Relaxed surfaces of CaBi2O6 (I4/m)

Miller indices refer to the conventional cell with roughly a = 11.2 Å, c = 10.2 Å. A slab's termination, or an adsorbate's site, needn't be the most stable one. Unless it was free, the lattice is the bulk crystal's, which may come from another functional.

A (321) slab (32 Bi, 16 Ca and 96 O atoms), relaxed in r2SCAN with the first 48 atoms held:
144
Lattice="9.3982 0 0 4.2332 22.7474 0 0 0 26.7755" pbc="T T F"
Bi 7.758 10.753 11.463
O 4.985 14.765 11.456
O 8.471 14.842 11.531
Bi 5.166 16.873 11.748
O 4.214 21.808 11.748
O 4.295 6.787 11.835
O 5.103 4.239 11.971
O 9.418 11.966 12.058
Bi 8.465 16.901 12.059
Bi 1.64 0.273 12.343
O 5.16 18.931 12.275
O 8.647 19.009 12.35
O 3.334 12.095 12.619
O 11.654 19.494 12.643
Ca 6.103 8.047 12.676
O 6.407 11.814 12.655
Bi 3.36 14.223 12.731
O 2.36 4.292 12.949
Ca 6.806 14.06 12.901
O 3.438 16.355 12.897
O 3.248 1.518 12.981
O 7.988 9.312 13.008
O 6.7 16.403 13.146
Bi 4.067 20.371 13.327
Bi 4.112 5.406 13.449
O 10.877 9.374 13.63
O 0.698 1.512 13.794
O 9.589 16.466 13.768
O 5.819 21.485 13.827
O 4.741 9.422 13.879
Ca 10.771 11.717 13.874
Bi 4.819 11.554 14.044
O 5.923 6.283 14.132
O 11.17 13.963 14.12
Ca 11.474 17.73 14.1
O 4.845 13.682 14.156
Bi 2.306 2.757 14.432
O 8.93 6.769 14.425
O 3.019 6.846 14.5
Bi 9.112 8.876 14.717
O 8.159 13.811 14.718
O 12.474 21.538 14.805
O 3.884 18.99 14.94
O 3.965 3.969 15.027
Bi 3.012 8.905 15.028
O 9.106 10.935 15.244
O 3.194 11.012 15.32
Bi 9.819 15.024 15.312
O 8.375 2.358 7.504
Bi 5.774 21.634 7.524
O 11.101 15.725 7.586
O 7.295 9.335 7.727
O 9.893 15.177 7.704
O 2.017 2.807 8.124
O 7.576 22.257 8.124
Bi 1.769 4.905 8.319
Ca 8.775 10.92 8.286
Bi 6.359 2.193 8.456
O 8.911 7.026 8.557
Bi 3.743 18.802 8.569
O 10.51 22.674 8.589
O 0.327 0.007 8.738
O 5.283 7.225 8.856
O 10.345 12.401 8.918
O 5.44 19.965 8.855
Bi 9.684 2.119 9.03
O 9.43 15.239 8.998
O 6.338 4.29 9.435
Bi 7.071 8.243 9.378
O 9.777 6.802 9.472
O 9.727 4.21 9.682
O 3.314 4.857 9.707
O 11.898 19.929 9.742
O 8.814 20.127 9.66
Bi 8.84 22.315 9.781
Ca 11.565 16.011 9.866
O 4.72 1.579 10.05
O 7.718 12.259 9.977
O 4.044 17.283 9.968
O 7.823 1.988 10.117
O 8.76 9.531 10.109
Ca 12.149 22.308 10.136
Bi 5.135 5.714 10.252
Bi 9.539 13.35 10.456
O 6.91 17.369 10.64
O 6.167 9.49 10.837
Ca 6.792 19.733 10.794
O 1.295 1.744 10.87
O 7.05 6.639 10.906
O 10.205 17.474 10.869
Ca 7.912 4.29 11.023
Ca 3.294 2.951 11.059
Bi 10.257 19.619 11.1
O 7.175 21.943 11.11
O 11.378 14.258 11.161
O 10.231 21.693 11.349
O 7.346 4.084 15.426
O 6.199 11.519 15.615
Ca 0.651 0.079 15.716
O 1.004 3.834 15.665
Bi 7.32 6.159 15.675
Ca 9.665 21.487 15.752
O 2.651 1.286 15.906
O 7.372 8.304 15.907
O 11.41 16.287 15.938
O 10.527 19.139 15.869
Ca 1.387 6.044 15.981
O 10.667 8.408 16.135
Bi 8.038 12.427 16.319
Bi 12.443 20.063 16.524
Ca 5.429 3.47 16.64
O 5.521 1.042 16.658
O 8.624 1.451 16.726
O 8.817 16.246 16.667
O 4.135 8.494 16.807
O 9.859 13.518 16.798
Ca 6.012 9.766 16.909
Bi 8.737 3.463 16.995
O 5.679 5.848 17.034
O 8.763 5.651 17.115
O 4.865 20.92 17.069
O 7.85 21.567 17.094
O 7.8 18.976 17.303
O 11.239 21.487 17.341
Bi 10.506 17.534 17.397
Bi 3.659 0.911 17.745
O 8.147 10.538 17.777
O 2.738 5.812 17.92
O 7.232 13.376 17.857
O 12.294 18.553 17.92
O 3.618 3.023 18.037
O 7.067 3.103 18.186
Bi 4.436 6.975 18.206
O 8.666 18.751 18.218
Bi 6.984 0.837 18.319
Ca 8.802 14.857 18.489
Bi 6.41 20.872 18.457
O 1.928 0.223 18.652
O 10.001 3.52 18.651
O 10.282 16.442 19.048
O 7.684 10.6 19.072
O 6.476 10.053 19.19
O 4.969 0.672 19.271
Bi 2.405 4.143 19.252

A (123) slab (32 Bi, 16 Ca and 96 O atoms), relaxed in r2SCAN with the first 56 atoms held:
144
Lattice="9.3982 0 0 2.7263 24.1356 0 0 0 27.3206" pbc="T T F"
O 4.499 14.752 11.415
Bi 1.34 0.231 11.739
Bi 3.147 16.318 11.722
Ca 2.076 8.102 11.871
O 0.349 2.096 11.993
O 10.539 10.335 12.077
Ca 9.532 13.751 12.118
O 2.205 18.197 12.052
Bi 8.465 5.922 12.194
Bi 10.272 22.01 12.177
Bi 5.166 5.64 12.328
Bi 6.086 13.688 12.345
O 3.092 1.227 12.445
Ca 6.825 21.946 12.404
O 3.884 9.466 12.529
O 4.755 17.5 12.47
Ca 2.157 3.461 12.651
Bi 2.893 11.332 12.783
Bi 3.813 19.38 12.8
O 2.461 20.946 13.107
O 0.795 5.195 13.224
O 4.704 12.366 13.191
O 6.931 4.957 13.309
O 8.787 21.058 13.367
O 7.711 12.865 13.46
O 1.8 12.969 13.488
O 5.472 20.508 13.542
O 4.043 4.389 13.572
O 2.917 15.721 13.749
O 5.16 7.141 13.833
O 4.214 23.737 13.779
O 8.647 7.245 13.861
O 9.427 15.153 14.012
O 10.297 23.188 13.953
O 2.255 7.744 14.13
O 6.164 14.914 14.096
O 7.225 23.3 14.214
Bi 3.147 0.73 14.521
Bi 4.067 8.778 14.538
Ca 4.802 16.649 14.669
O 3.075 10.644 14.792
O 2.205 2.609 14.85
O 3.867 18.882 14.876
Ca 2.86 22.299 14.916
Bi 0.873 6.422 14.976
Bi 1.793 14.47 14.993
Bi 7.893 14.188 15.126
Bi 8.812 22.236 15.143
Ca 6.825 6.358 15.203
O 5.819 9.775 15.243
O 4.755 1.912 15.269
O 6.61 18.013 15.327
Ca 4.884 12.008 15.45
Bi 3.813 3.792 15.598
Bi 5.619 19.879 15.581
O 2.461 5.358 15.906
O 6.208 6.238 7.227
O 5.32 5.338 7.728
O 7.428 6.076 7.743
O 6.373 12.843 8.194
O 8.722 19.634 8.164
O 9.733 22.714 8.19
O 9.844 19.01 8.266
O 6.679 22.095 8.338
O 2.686 14.054 8.437
O 3.548 21.301 8.592
O 8.186 2.631 8.7
Ca 11.71 23.194 8.918
Bi 10.834 15.474 8.987
Bi 8.769 8.283 9.321
Bi 8.535 21.635 9.337
Ca 6.815 4.392 9.353
O 1.371 8.678 9.413
Bi 3.336 5.235 9.544
Ca 4.384 13.291 9.496
Bi 5.272 21.265 9.6
O 1.076 0.837 9.682
O 8.445 10.39 9.699
Bi 7.551 12.385 9.686
O 2.92 16.909 9.655
Ca 2.311 19.209 9.735
Bi 1.355 10.96 9.856
O 9.527 12.846 9.94
Bi 9.632 2.741 10.028
O 2.035 3.718 10.257
O 7.007 20.541 10.501
O 10.289 20.809 10.467
O 4.868 4.283 10.584
O 8.635 4.475 10.7
O 3.008 11.996 10.838
O 4.204 19.897 10.817
O 5.988 12.039 10.947
O 6.662 6.397 11.039
O 7.509 14.246 10.955
O 5.219 22.791 11.018
O 9.428 7.31 11.072
O 10.91 15.193 11.114
O 8.627 22.833 11.11
O 3.426 6.368 11.298
O 11.687 23.319 11.258
O 3.533 13.742 16.022
O 7.397 20.927 16.063
O 5.447 4.916 16.207
O 6.93 12.8 16.248
O 10.457 21.413 16.211
O 9.696 13.713 16.281
O 4.467 21.454 16.303
O 8.849 5.864 16.365
O 0.971 8.071 16.374
O 2.755 0.213 16.504
O 3.951 8.114 16.483
O 7.722 15.635 16.621
O 2.092 15.827 16.737
O 2.678 23.704 16.82
O 8.795 23.436 16.853
O 4.925 16.392 17.064
Bi 6.726 17.369 17.292
O 6.83 7.263 17.381
Bi 5.605 9.15 17.465
Ca 4.648 0.9 17.586
Bi 8.806 7.725 17.634
O 7.912 9.72 17.621
O 5.883 19.273 17.639
O 4.04 3.2 17.665
Bi 4.414 22.98 17.721
Ca 2.575 6.819 17.825
Bi 3.623 14.875 17.776
O 5.589 11.432 17.908
Bi 7.589 11.827 17.999
Ca 9.542 15.718 17.968
Bi 10.549 22.611 17.984
Bi 5.523 4.636 18.333
Ca 7.374 21.052 18.402
O 8.171 17.479 18.621
O 6.138 22.945 18.729
O 4.274 6.056 18.883
O 3.007 22.15 18.982
O 6.514 1.1 19.055
O 9.985 7.267 19.127
O 9.351 21.532 19.13
O 7.635 0.476 19.156
O 8.93 14.034 19.578
O 11.037 14.772 19.592
O 10.15 13.872 20.094

A (110) slab (16 Bi, 8 Ca and 48 O atoms), relaxed in r2SCAN:
72
Lattice="9.3982 0 0 -3.9457 8.5298 0 0 0 30.0974" pbc="T T F"
O -2.14 5.068 7.33
O -0.045 8.344 7.33
O 5.121 2.734 7.673
Ca -0.66 6.429 8.432
Bi 4.967 0.858 8.595
Bi 6.759 3.662 8.595
O 6.782 1.672 9.412
O -0.735 4.247 9.476
O 1.289 7.414 9.476
O 2.263 4.561 9.954
O 3.672 1.46 10.074
O 0.606 1.658 10.076
O 5.669 4.584 10.074
O 4.202 7.284 10.076
O -1.965 7.264 10.231
Bi 0.606 3.634 10.934
Bi 2.409 6.454 10.934
Ca 8.061 0.855 11.137
Bi 2.08 0.656 11.228
Ca 3.997 3.452 11.187
Bi 5.731 6.367 11.228
O 0.743 5.533 11.905
O 2.042 2.595 12.119
O -1.007 2.889 12.121
O 3.954 5.587 12.119
O 2.407 8.231 12.121
O -3.466 8.223 12.243
O 3.463 0.053 12.677
O 5.406 2.552 12.691
O 6.858 5.364 12.677
Ca -0.654 6.425 13.448
Bi 5.28 0.641 13.637
Bi 7.088 3.468 13.637
O 7.033 1.512 14.492
O -0.699 4.404 14.667
O 1.163 7.315 14.667
O 4.29 1.215 15.431
O 6.151 4.126 15.431
O -1.581 7.018 15.605
Bi -1.635 5.062 16.461
Bi 0.172 7.889 16.461
Ca 6.106 2.104 16.649
O -1.405 3.165 17.42
O 0.046 5.978 17.406
O 1.989 8.476 17.42
O 8.919 0.307 17.855
O 3.045 0.299 17.976
O 1.498 2.943 17.979
O 6.46 5.641 17.976
O 3.411 5.935 17.979
O 4.709 2.997 18.193
Bi -0.278 2.163 18.869
Ca 1.455 5.077 18.911
Bi 3.372 7.874 18.869
Ca -2.608 7.675 18.96
Bi 3.044 2.075 19.163
Bi 4.847 4.896 19.163
O 7.418 1.266 19.867
O 1.25 1.246 20.022
O -0.216 3.946 20.024
O 4.846 6.872 20.022
O 1.781 7.069 20.024
O 3.19 3.969 20.143
O 4.163 1.116 20.622
O 6.188 4.283 20.622
O -1.33 6.858 20.685
Bi -1.307 4.868 21.502
Bi 0.486 7.672 21.502
Ca 6.112 2.1 21.665
O 0.331 5.796 22.424
O 5.498 0.186 22.768
O 7.592 3.462 22.768

A (121) slab (24 Bi, 12 Ca and 72 O atoms), relaxed in r2SCAN with the first 36 atoms held:
108
Lattice="9.3982 0 0 1.2194 15.0469 0 0 0 28.0267" pbc="T T F"
O 3.475 7.048 12.037
O 10.096 12.284 12.016
Ca 10.049 14.642 11.999
O 2.258 1.761 12.064
O 5.745 1.773 12.171
Bi 0.634 3.1 12.419
Ca 4.08 3.335 12.395
O 2.119 4.557 12.867
O 5.103 9.17 13.049
O 8.444 4.356 13.067
Bi 5.286 7.049 13.149
O 2.536 14.127 13.201
O 5.433 4.921 13.314
Bi 2.306 12.023 13.391
O 5.424 14.58 13.632
O 2.36 9.91 13.691
O 8.687 14.747 13.823
Bi 2.44 0.697 13.907
Bi 5.739 0.925 14.12
O 0.712 1.922 14.204
O 7.038 6.759 14.335
O 3.974 2.089 14.395
Bi 7.093 4.646 14.636
O 3.965 11.748 14.713
O 6.863 2.542 14.826
Bi 4.112 9.62 14.878
O 4.295 7.499 14.977
O 10.352 12.313 14.96
O 7.28 12.112 15.16
Ca 5.318 13.334 15.632
Bi 8.765 13.569 15.607
O 3.653 14.896 15.856
Ca 8.748 2.027 16.028
O 8.7 4.385 16.011
O 5.923 9.621 15.99
O 7.14 14.908 15.963
O 7.213 12.452 7.182
O 7.523 13.713 7.181
O 3.938 4.676 7.359
Ca 3.322 6.828 7.563
O 9.887 8.826 7.664
Ca 8.26 10.422 7.72
O 6.022 9.641 7.935
O 7.868 1.363 8.581
O 5.226 6.576 8.696
O 3.103 11.416 8.652
Bi 9.175 14.274 8.723
O 9.356 12.02 8.856
Bi 5.015 4.323 8.981
O 8.06 6.853 9.169
O 5.005 2.248 9.319
O 2.043 6.845 9.303
Bi 5.087 11.153 9.259
Bi 6.362 8.108 9.52
Bi 9.691 8.192 9.548
O 1.55 13.977 9.841
O 7.942 9.438 9.871
O 6.791 4.047 10.044
Bi 1.639 11.835 10.093
O 4.793 9.313 10.213
Bi 6.815 1.839 10.335
O 1.357 9.782 10.415
O 3.699 4.572 10.518
O 8.163 14.735 10.484
O 0.618 4.332 10.669
Ca 8.069 5.59 11.144
Bi 2.087 5.788 11.136
O 6.391 7.09 11.399
O 9.889 7.168 11.42
O 8.626 1.843 11.491
O 3.28 11.633 11.494
Ca 3.115 9.21 11.664
Ca 6.283 7.459 16.362
O 6.118 5.036 16.533
O 10.17 14.826 16.535
O 8.907 9.501 16.607
O 3.007 9.579 16.627
Bi 7.312 10.881 16.891
Ca 1.329 11.079 16.883
O 8.78 12.337 17.358
O 1.235 1.934 17.542
O 5.7 12.097 17.509
O 8.041 6.887 17.612
Bi 2.583 14.83 17.692
O 4.605 7.356 17.814
Bi 7.759 4.834 17.933
O 2.607 12.622 17.983
O 7.849 2.692 18.185
O 1.456 7.231 18.156
Bi 9.106 8.477 18.479
Bi 3.036 8.561 18.506
O 7.355 9.824 18.723
O 4.394 14.421 18.708
Bi 4.312 5.516 18.768
O 1.338 9.816 18.857
Bi 4.384 12.346 19.046
O 9.441 4.649 19.17
Bi 0.224 2.395 19.303
O 4.172 10.093 19.331
O 0.31 0.259 19.446
O 6.295 5.253 19.374
O 3.377 7.028 20.092
Ca 1.138 6.247 20.306
O 8.909 7.843 20.363
Ca 6.077 9.841 20.463
O 5.461 11.993 20.668
O 1.875 2.956 20.845
O 2.185 4.217 20.845

A (130) slab (24 Bi, 12 Ca and 72 O atoms), relaxed in r2SCAN with the first 40 atoms held:
108
Lattice="10.1237 0 0 -5.0618 17.7065 0 0 0 25.6439" pbc="T T F"
O -3.145 17.57 11.051
O 3.145 17.57 11.051
O 5.062 0.034 11.317
O 5.062 3.507 11.25
O 1.917 3.677 11.516
O 8.207 3.677 11.516
O 3.339 9.902 12.069
O 6.784 9.902 12.069
O 0 9.837 12.298
O 5.062 14.921 12.267
O -1.723 15.15 12.333
O 1.723 15.15 12.333
Ca 5.062 17.351 12.293
Bi -1.677 11.12 12.614
Bi 1.677 11.12 12.614
Bi -1.677 17.266 12.558
Bi 1.677 17.266 12.558
Ca 5.062 11.386 12.699
O -3.145 12.627 12.918
O 3.145 12.627 12.918
O 0 1.804 13.02
O 0 12.361 13.088
O 3.145 1.538 13.19
O 6.979 1.538 13.19
Ca 5.062 2.78 13.41
Bi 1.677 3.045 13.495
Bi 8.447 3.045 13.495
Bi -3.385 14.606 13.551
Bi 3.385 14.606 13.551
O 0 4.329 13.81
Ca 0 14.521 13.816
O -3.339 16.721 13.776
O 3.339 16.721 13.776
O 0 16.95 13.842
O 3.339 4.263 14.039
O 6.784 4.263 14.039
O -1.917 10.488 14.593
O 1.917 10.488 14.593
O 5.062 14.131 14.791
O 5.062 10.658 14.858
O 1.636 10.857 7.611
O 7.085 7.125 7.717
O 2.874 10.828 7.785
O 0.1 7.216 8.092
O -1.932 17.315 8.111
O 1.907 17.323 8.117
O -2.382 10.386 8.184
O 5.013 4.365 8.704
Ca 5.168 6.752 8.721
O 5.042 16.937 8.771
O 1.727 4.645 8.86
O 8.404 4.575 8.86
Ca 5.047 0.562 8.969
Bi 1.663 0.445 9.096
Bi 8.431 0.467 9.1
Bi -1.727 6.727 9.146
O -0.008 1.788 9.31
O 3.147 2.028 9.306
O 6.926 2.029 9.333
Ca -0.104 10.132 9.45
Bi 1.498 6.682 9.492
O 5.048 8.859 9.512
O 1.926 8.71 9.574
Bi 6.824 10.097 9.936
Bi 3.397 3.968 10
Bi 6.732 3.992 10.007
Bi 3.447 10.154 10.002
O -1.763 8.568 10.108
O 3.379 6.184 10.249
Ca -0.028 3.853 10.277
O 5.116 11.418 10.263
O 6.686 6.043 10.366
O 1.73 11.354 10.466
O -0.116 6.2 10.629
O -1.691 11.436 10.573
Ca 5.096 7.21 14.776
O -1.903 14.407 15.047
O 1.909 14.373 15.04
O 1.62 2.922 15.591
O 8.425 2.925 15.627
O 5.102 2.748 15.933
O 6.811 8.125 15.886
O 3.451 8.168 15.872
Ca -0.005 10.148 15.921
O 1.982 5.77 16.037
Bi 6.664 4.062 16.092
Ca -0.039 4.767 16.068
O 5.091 5.461 16.108
Bi 6.714 10.306 16.142
Bi 3.312 4.134 16.186
Bi 3.405 10.272 16.162
O -0.109 7.387 16.745
O -3.191 12.292 16.667
O 3.181 12.252 16.735
O -0.002 12.392 16.703
O 7.976 5.329 16.965
Bi 1.672 13.738 16.988
Bi -1.672 13.751 16.986
Ca 5.063 13.689 17.178
O 1.763 9.645 17.277
O 0.005 14.96 17.344
Bi 2.033 7.438 17.38
O -1.802 9.773 17.361
O 5.082 10.142 17.462
Bi -2.051 7.617 17.551
O -3.103 14.607 18.017
O 3.107 14.622 17.989
O 3.09 4.122 18.128

A (130) slab (24 Bi, 12 Ca and 72 O atoms), relaxed in r2SCAN with the first 40 atoms held:
108
Lattice="10.1237 0 0 -5.0618 17.7065 0 0 0 25.6439" pbc="T T F"
O -3.145 17.57 11.051
O 3.145 17.57 11.051
O 5.062 0.034 11.317
O 5.062 3.507 11.25
O 1.917 3.677 11.516
O 8.207 3.677 11.516
O 3.339 9.902 12.069
O 6.784 9.902 12.069
O 0 9.837 12.298
O 5.062 14.921 12.267
O -1.723 15.15 12.333
O 1.723 15.15 12.333
Ca 5.062 17.351 12.293
Bi -1.677 11.12 12.614
Bi 1.677 11.12 12.614
Bi -1.677 17.266 12.558
Bi 1.677 17.266 12.558
Ca 5.062 11.386 12.699
O -3.145 12.627 12.918
O 3.145 12.627 12.918
O 0 1.804 13.02
O 0 12.361 13.088
O 3.145 1.538 13.19
O 6.979 1.538 13.19
Ca 5.062 2.78 13.41
Bi 1.677 3.045 13.495
Bi 8.447 3.045 13.495
Bi -3.385 14.606 13.551
Bi 3.385 14.606 13.551
O 0 4.329 13.81
Ca 0 14.521 13.816
O -3.339 16.721 13.776
O 3.339 16.721 13.776
O 0 16.95 13.842
O 3.339 4.263 14.039
O 6.784 4.263 14.039
O -1.917 10.488 14.593
O 1.917 10.488 14.593
O 5.062 14.131 14.791
O 5.062 10.658 14.858
O 1.636 10.862 7.62
O 7.085 7.132 7.72
O 2.878 10.823 7.792
O 0.101 7.203 8.087
O -1.931 17.314 8.111
O 1.908 17.323 8.116
O -2.384 10.391 8.186
O 5.014 4.366 8.704
Ca 5.168 6.755 8.728
O 5.043 16.936 8.773
O 1.728 4.645 8.862
O 8.403 4.574 8.859
Ca 5.048 0.561 8.969
Bi 1.663 0.445 9.096
Bi 8.431 0.467 9.1
Bi -1.724 6.726 9.146
O -0.008 1.788 9.31
O 3.148 2.028 9.306
O 6.926 2.029 9.333
Ca -0.1 10.144 9.448
Bi 1.499 6.683 9.494
O 5.051 8.86 9.518
O 1.922 8.708 9.582
Bi 6.82 10.102 9.936
Bi 3.398 3.969 10
Bi 6.732 3.991 10.007
Bi 3.446 10.159 9.999
O -1.761 8.574 10.099
Ca -0.028 3.853 10.276
O 3.379 6.183 10.251
O 5.118 11.422 10.266
O 6.69 6.043 10.366
O 1.727 11.358 10.471
O -0.116 6.2 10.63
O -1.692 11.439 10.573
Ca 5.089 7.204 14.785
O -1.903 14.404 15.047
O 1.909 14.375 15.041
O 1.618 2.917 15.592
O 8.428 2.923 15.626
O 5.114 2.738 15.916
O 6.809 8.124 15.886
O 3.437 8.164 15.873
Ca -0.006 10.141 15.92
Bi 6.667 4.058 16.091
Ca -0.04 4.761 16.064
O 5.089 5.453 16.115
O 1.984 5.745 16.09
Bi 6.714 10.308 16.141
Bi 3.318 4.115 16.192
Bi 3.404 10.275 16.161
O -0.104 7.409 16.73
O -3.194 12.292 16.671
O 3.185 12.256 16.73
O -0.002 12.39 16.702
O 7.979 5.331 16.958
Bi -1.672 13.75 16.986
Bi 1.671 13.737 16.987
Ca 5.062 13.695 17.178
O 1.765 9.659 17.283
O 0.004 14.959 17.344
Bi 2.027 7.451 17.389
O -1.805 9.775 17.363
Bi -2.047 7.619 17.546
O 5.08 10.134 17.46
O -3.104 14.611 18.014
O 3.104 14.62 17.993
O 3.166 4.027 18.139

A (141) slab (32 Bi, 16 Ca and 96 O atoms), relaxed in r2SCAN:
144
Lattice="15.0962 0 0 6.0299 16.0295 0 0 0 25.4586" pbc="T T F"
O 12.076 12.091 7.45
O 6.354 5.238 7.61
O 7.926 12.978 7.591
Bi 13.551 8.244 7.756
O 18.733 12.64 7.797
O 15.735 8.305 7.853
O 11.164 7.927 7.979
O 4.088 3.005 8.127
O 13.043 11.601 8.138
Ca 5.845 13.365 8.198
O 13.241 6.224 8.421
Bi 9.514 12.157 8.421
O 9.093 5.649 8.507
O 5.898 8.28 8.472
O 12.928 15.966 8.499
Bi 7.307 6.703 8.663
Bi 11.173 6.141 8.846
O 5.494 11.132 8.913
Bi 18.311 11.212 9.082
Ca 12.794 13.843 9.052
O 1.29 0.1 9.158
Ca 8.863 3.426 9.198
Bi 5.073 4.351 9.189
O 11.143 4.085 9.3
O 3.569 5.9 9.267
O 8.424 8.39 9.286
O 16.257 10.963 9.303
O 10.512 13.697 9.438
Bi 6.916 9.823 9.548
Ca 2.748 1.92 9.609
O 6.659 2.97 9.627
O 18.221 9.217 9.664
O 13.907 8.661 9.789
Bi 16.038 8.877 9.79
O 16.214 3.723 10.031
O 8.31 11.297 10.011
Bi 6.648 0.942 10.189
O 8.872 1.314 10.181
O 6.283 5.898 10.243
O 5.528 14.031 10.306
O 16.151 6.806 10.431
Ca 4.583 7.639 10.361
O 4.524 0.644 10.516
Ca 13.932 6.436 10.737
O 3.881 3.788 10.906
Bi 2.367 5.239 10.884
O 11.506 6.263 10.87
O 14.154 1.297 10.977
O 18.446 12.014 10.95
Bi 6.646 15.805 10.997
O 12.517 14.873 11.091
O 13.523 4.197 11.253
O 6.076 9.188 11.3
Bi 10.385 14.727 11.317
O 9.355 3.845 11.48
Bi 11.449 4.219 11.51
O 8.321 14.55 11.478
Bi 15.197 2.961 11.743
O 1.618 1.487 11.794
O 15.922 9.332 11.844
O 17.927 14.865 11.836
Bi 19.55 13.458 12.011
O 3.481 6.703 12.056
Ca 8.07 12.36 12.115
O 10.395 12.704 12.091
O 7.097 1.443 12.209
Bi 9.199 1.801 12.168
O 11.285 2.187 12.213
O 5.826 11.931 12.53
O 16.269 4.606 12.551
Ca 17.257 11.009 12.619
O 15.498 12.694 12.709
Ca 12.936 0.726 12.839
O 20.724 15.071 12.75
O 13.923 7.13 12.908
O 15.3 15.834 12.928
O 3.811 9.549 13.246
O 7.999 10.293 13.25
Bi 5.898 9.935 13.291
Ca 13.056 15.405 13.344
O 11.615 5.032 13.403
Bi 16.672 14.307 13.448
O 10.731 15.061 13.368
O 14.271 2.404 13.615
O 18.296 12.9 13.623
Bi 14.995 8.774 13.716
O 13.478 10.249 13.665
Bi 3.647 7.517 13.949
O 5.741 7.891 13.979
O 12.805 13.215 13.981
Bi 10.741 13.038 14.142
O 9.021 2.548 14.159
O 16.67 7.538 14.205
O 8.609 12.892 14.368
O 16.039 10.438 14.482
Bi 14.48 11.96 14.462
O 17.776 15.751 14.508
O 3.59 5.472 14.589
Bi 12.729 6.496 14.575
O 11.215 7.947 14.552
Ca 16.26 5.299 14.722
O 10.572 11.092 14.942
O 14.041 4.93 15.027
Ca 10.514 4.096 15.097
O 8.813 5.837 15.215
O 15.598 13.734 15.153
O 6.224 10.422 15.278
Bi 8.448 10.793 15.269
O 6.786 0.438 15.447
O 13.979 8.013 15.428
Bi 14.155 2.858 15.668
O 1.19 3.075 15.67
O 11.972 2.518 15.795
O 8.437 8.765 15.831
Ca 12.348 9.815 15.85
Bi 8.181 1.913 15.911
O 10.614 14.068 16.021
O 13.936 0.772 16.155
O 6.673 3.345 16.173
O 11.527 5.835 16.192
O 3.953 7.651 16.159
Bi 10.023 7.384 16.27
Ca 6.233 8.31 16.26
O 13.806 11.635 16.301
Bi 11.882 0.523 16.377
Ca 8.332 13.922 16.406
O 9.602 0.603 16.545
Bi 3.923 5.595 16.613
Bi 7.79 5.032 16.796
O 9.198 3.456 16.987
O 16.951 5.512 17.038
O 6.003 6.086 16.952
O 8.198 11.799 16.959
Bi 11.612 15.608 17.037
O 2.053 0.135 17.321
O 11.008 8.73 17.331
Ca 15.281 14.4 17.261
O 3.933 3.808 17.48
O 14.458 3.43 17.606
Bi 1.546 3.492 17.702
O 17.489 15.125 17.661
O 8.743 6.498 17.848
O 13.2 14.787 17.868
O 9.05 15.674 18.008
